Relaxed structures: P6/mmm TaB2(10-11) on P3121 Te(10-10)

4 cells of TaB2(10-11) on 2 of Te(10-10), with [2-1-1-3] along [1-210]; the film is strained by +3.1% and −1.7% in the plane and −0.4% along its normal. The learned potential PET-MAD placed the film on the substrate, for up to three pairs of terminations. DFT then relaxed up to 6 Å on each side of the interface, with the rest of the substrate held and the rest of the film rigid, and the same atoms of each slab alone.

The strained slab of P6/mmm TaB2(10-11) alone (48 B and 24 Ta atoms), relaxed in r2SCAN+rVV10:
72
Lattice="4.4666 0 0 0 11.9007 0 0 0 24" pbc="T T F"
B 3.909 1.233 6.504
B 2.792 4.208 6.504
B 1.676 7.183 6.504
B 0.559 10.159 6.504
B 2.777 2.502 6.79
B 1.66 5.477 6.791
B 0.544 8.453 6.79
B 3.893 11.428 6.791
Ta 1.669 0.384 6.933
Ta 0.553 3.359 6.933
Ta 3.903 6.334 6.933
Ta 2.786 9.309 6.933
B 1.752 2.119 8.547
B 0.636 5.094 8.547
B 3.986 8.069 8.547
B 2.869 11.045 8.547
Ta 3.988 1.266 8.919
Ta 2.871 4.242 8.919
Ta 1.755 7.217 8.919
Ta 0.638 10.192 8.919
B 1.758 0.417 9.227
B 0.642 3.392 9.227
B 3.992 6.367 9.227
B 2.875 9.342 9.227
B 0.705 0.016 10.612
B 4.055 2.991 10.612
B 2.938 5.967 10.612
B 1.821 8.942 10.612
Ta 1.834 2.151 10.972
Ta 0.717 5.126 10.972
Ta 4.067 8.101 10.972
Ta 2.95 11.076 10.972
B 4.078 1.298 11.312
B 2.962 4.273 11.312
B 1.845 7.248 11.312
B 0.728 10.223 11.312
B 3.053 0.908 12.691
B 1.936 3.883 12.691
B 0.82 6.859 12.691
B 4.17 9.834 12.691
Ta 0.836 0.063 13.036
Ta 4.186 3.039 13.036
Ta 3.069 6.014 13.036
Ta 1.952 8.989 13.036
B 1.97 2.195 13.376
B 0.854 5.17 13.376
B 4.204 8.145 13.376
B 3.087 11.12 13.376
B 0.918 1.795 14.763
B 4.268 4.77 14.763
B 3.151 7.745 14.763
B 2.034 10.721 14.763
Ta 3.166 0.949 15.076
Ta 2.05 3.924 15.076
Ta 0.933 6.899 15.076
Ta 4.283 9.874 15.076
B 0.928 0.097 15.442
B 4.278 3.073 15.442
B 3.162 6.048 15.442
B 2.045 9.023 15.442
Ta 1.029 1.836 17.06
Ta 4.379 4.811 17.06
Ta 3.262 7.786 17.06
Ta 2.145 10.761 17.06
B 3.275 2.692 17.205
B 2.158 5.667 17.205
B 1.041 8.642 17.205
B 4.391 11.617 17.205
B 3.236 0.979 17.472
B 2.119 3.954 17.472
B 1.002 6.929 17.472
B 4.352 9.904 17.472
